Relaxed structures: F-43m TiPtGe(100) on F-43m GaAs(100)

2 cells of TiPtGe(100) on 2 of GaAs(100), with [001] along [001]; the film is strained by −4.8% and −4.8% in the plane and +6.0% along its normal. The learned potential PET-MAD placed the film on the substrate, for up to three pairs of terminations. DFT then relaxed up to 6 Å on each side of the interface, with the rest of the substrate held and the rest of the film rigid, and the same atoms of each slab alone.

The interface (16 As, 16 Ga, 16 Ge, 16 Pt and 16 Ti atoms), relaxed in r2SCAN+rVV10:
80
Lattice="3.9949 3.9949 0 -3.9949 3.9949 0 0 0 60.48" pbc="T T F"
Ga -3.994 3.994 7.114
As -0.006 2.286 7.209
As -0.003 5.702 7.209
Ga 1.994 1.995 8.717
Ga 1.993 5.991 8.716
As -2 3.992 10.164
As 1.999 3.991 10.163
Ga 0 0 11.572
Ga 0 3.995 11.572
As 0 1.998 12.984
As 0 5.992 12.984
Ga -1.998 1.998 14.397
Ga 1.998 1.998 14.397
As -1.998 3.995 15.809
As 1.997 3.995 15.809
Ga 0 0 17.221
Ga 0 3.995 17.221
As 0 1.998 18.634
As 0 5.992 18.634
Ga -1.998 1.998 20.046
Ga 1.998 1.998 20.046
As -1.998 3.995 21.459
As 1.997 3.995 21.459
Ga 0 0 22.863
Ga 0 3.995 22.872
As 0 1.989 24.282
As -0.001 6.001 24.281
Ga -1.998 1.998 25.695
Ga 1.997 1.998 25.695
As -2.098 3.995 27.105
As 2.096 3.995 27.105
Ga -0.001 3.996 28.263
Pt 3.994 3.995 28.687
Ge -0.001 2.012 30.095
Ti -1.913 3.995 30.082
Ti 1.91 3.995 30.082
Ge -0.001 5.979 30.095
Pt 1.996 1.997 31.694
Pt 1.996 5.992 31.694
Ti -0.002 2.003 33.261
Ge -1.999 3.995 33.263
Ge 1.996 3.995 33.263
Ti -0.002 5.987 33.261
Pt -0.002 3.995 34.839
Pt 3.993 3.995 34.839
Ge -0.002 1.997 36.412
Ti -1.999 3.995 36.412
Ti 1.996 3.995 36.412
Ge -0.002 5.992 36.412
Pt 1.996 1.997 37.985
Pt 1.996 5.992 37.985
Ti -0.002 1.997 39.558
Ge -1.999 3.995 39.558
Ge 1.996 3.995 39.558
Ti -0.002 5.992 39.558
Pt -0.002 3.995 41.132
Pt 3.993 3.995 41.132
Ge -0.002 1.997 42.705
Ti -1.999 3.995 42.705
Ti 1.996 3.995 42.705
Ge -0.002 5.992 42.705
Pt 1.996 1.997 44.278
Pt 1.996 5.992 44.278
Ti -0.002 1.997 45.851
Ge -1.999 3.995 45.851
Ge 1.996 3.995 45.851
Ti -0.002 5.992 45.851
Pt -0.002 3.995 47.425
Pt 3.993 3.995 47.425
Ge -0.001 1.995 48.977
Ti -1.997 3.996 48.998
Ti 1.996 3.996 48.994
Ge 0 5.995 48.977
Pt 1.995 2 50.546
Pt 1.995 5.992 50.546
Ti -0.001 1.842 52.122
Ti -0.001 6.15 52.12
Ge -2.096 3.996 52.18
Ge 2.094 3.996 52.182
Pt -0.003 3.999 53.408

The strained slab of F-43m TiPtGe(100) alone (16 Ge, 16 Pt and 16 Ti atoms), relaxed in r2SCAN+rVV10:
48
Lattice="3.9949 3.9949 0 -3.9949 3.9949 0 0 0 38.4" pbc="T T F"
Pt 3.99 3.994 6.855
Ge -0.005 2.11 8.115
Ge -0.005 5.878 8.115
Ti -1.866 3.994 8.185
Ti 1.856 3.994 8.185
Pt 1.992 1.997 9.777
Pt 1.992 5.991 9.776
Ti -0.005 1.995 11.326
Ge -1.998 3.994 11.336
Ge 1.987 3.994 11.336
Ti -0.005 5.993 11.326
Pt -0.005 3.994 12.907
Pt 3.99 3.994 12.907
Ge -0.005 1.997 14.48
Ti -2.003 3.994 14.48
Ti 1.992 3.994 14.48
Ge -0.005 5.992 14.48
Pt 1.992 1.997 16.053
Pt 1.992 5.992 16.053
Ti -0.005 1.997 17.627
Ge -2.003 3.994 17.627
Ge 1.992 3.994 17.627
Ti -0.005 5.992 17.627
Pt -0.005 3.994 19.2
Pt 3.99 3.994 19.2
Ge -0.005 1.997 20.773
Ti -2.003 3.994 20.773
Ti 1.992 3.994 20.773
Ge -0.005 5.992 20.773
Pt 1.992 1.997 22.346
Pt 1.992 5.992 22.346
Ti -0.005 1.997 23.92
Ge -2.003 3.994 23.92
Ge 1.992 3.994 23.92
Ti -0.005 5.992 23.92
Pt -0.005 3.994 25.493
Pt 3.99 3.994 25.493
Ge -0.004 1.994 27.046
Ge -0.004 5.994 27.045
Ti -2 3.995 27.066
Ti 1.993 3.996 27.063
Pt 1.991 1.999 28.615
Pt 1.991 5.991 28.614
Ti -0.004 1.842 30.19
Ge -2.1 3.996 30.248
Ti -0.004 6.149 30.189
Ge 2.091 3.996 30.25
Pt -0.007 3.999 31.476

The interface (16 As, 16 Ga, 16 Ge, 16 Pt and 16 Ti atoms), relaxed in r2SCAN+rVV10:
80
Lattice="3.9949 3.9949 0 -3.9949 3.9949 0 0 0 61.44" pbc="T T F"
As 0.002 5.972 6.76
Ga -1.498 5.989 8.545
Ga 1.494 5.989 8.551
As -1.999 3.994 9.871
As 1.998 3.991 9.873
Ga 0 0.022 11.304
Ga -0.001 3.974 11.303
As 0 1.998 12.719
As 0 5.992 12.719
Ga -1.998 1.998 14.132
Ga 1.998 1.998 14.132
As -1.998 3.995 15.544
As 1.997 3.995 15.544
Ga 0 0 16.956
Ga 0 3.995 16.956
As 0 1.998 18.369
As 0 5.992 18.369
Ga -1.998 1.998 19.781
Ga 1.998 1.998 19.781
As -1.998 3.995 21.194
As 1.997 3.995 21.194
Ga 0 0 22.606
Ga 0 3.995 22.606
As 0.022 1.998 24.008
As -0.031 5.993 24.019
Ga -1.992 2 25.368
Ga 1.979 2 25.489
As -1.973 3.933 26.841
As 2.022 4.063 26.841
Ga 0.029 4.249 28.282
Ga 0.029 7.745 28.282
As 0.708 2.002 29.462
Pt -0.556 5.997 29.931
Ti -0.464 3.717 31.223
Ti 3.531 4.284 31.223
Ge 1.47 5.998 31.36
Ge 1.785 2.003 31.688
Pt -2.53 3.967 32.958
Pt 1.465 4.034 32.958
Ge -0.529 3.996 34.53
Ge 3.467 4.005 34.53
Ti 1.465 5.998 34.548
Ti 1.46 2.003 34.563
Pt -0.532 2.003 36.124
Pt -0.532 5.998 36.124
Ge 1.466 2.003 37.697
Ti -0.532 4 37.697
Ti 3.463 4 37.697
Ge 1.466 5.998 37.697
Pt -2.529 4 39.27
Pt 1.466 4 39.27
Ti 1.466 2.003 40.843
Ge -0.532 4 40.843
Ge 3.463 4 40.843
Ti 1.466 5.998 40.843
Pt -0.532 2.003 42.417
Pt -0.532 5.998 42.417
Ge 1.466 2.003 43.99
Ti -0.532 4 43.99
Ti 3.463 4 43.99
Ge 1.466 5.998 43.99
Pt -2.529 4 45.563
Pt 1.466 4 45.563
Ti 1.466 2.003 47.136
Ge -0.532 4 47.136
Ge 3.463 4 47.136
Ti 1.466 5.998 47.136
Pt -0.532 2.003 48.71
Pt -0.532 5.998 48.71
Ge 1.468 2.004 50.262
Ti -0.53 4.001 50.279
Ti 3.464 4.003 50.283
Ge 1.463 5.999 50.263
Pt -2.527 4 51.831
Pt 1.465 3.999 51.831
Ti 1.623 2.004 53.405
Ti 1.311 5.999 53.407
Ge 3.465 3.903 53.465
Ge -0.53 4.099 53.467
Pt -0.527 2.002 54.693
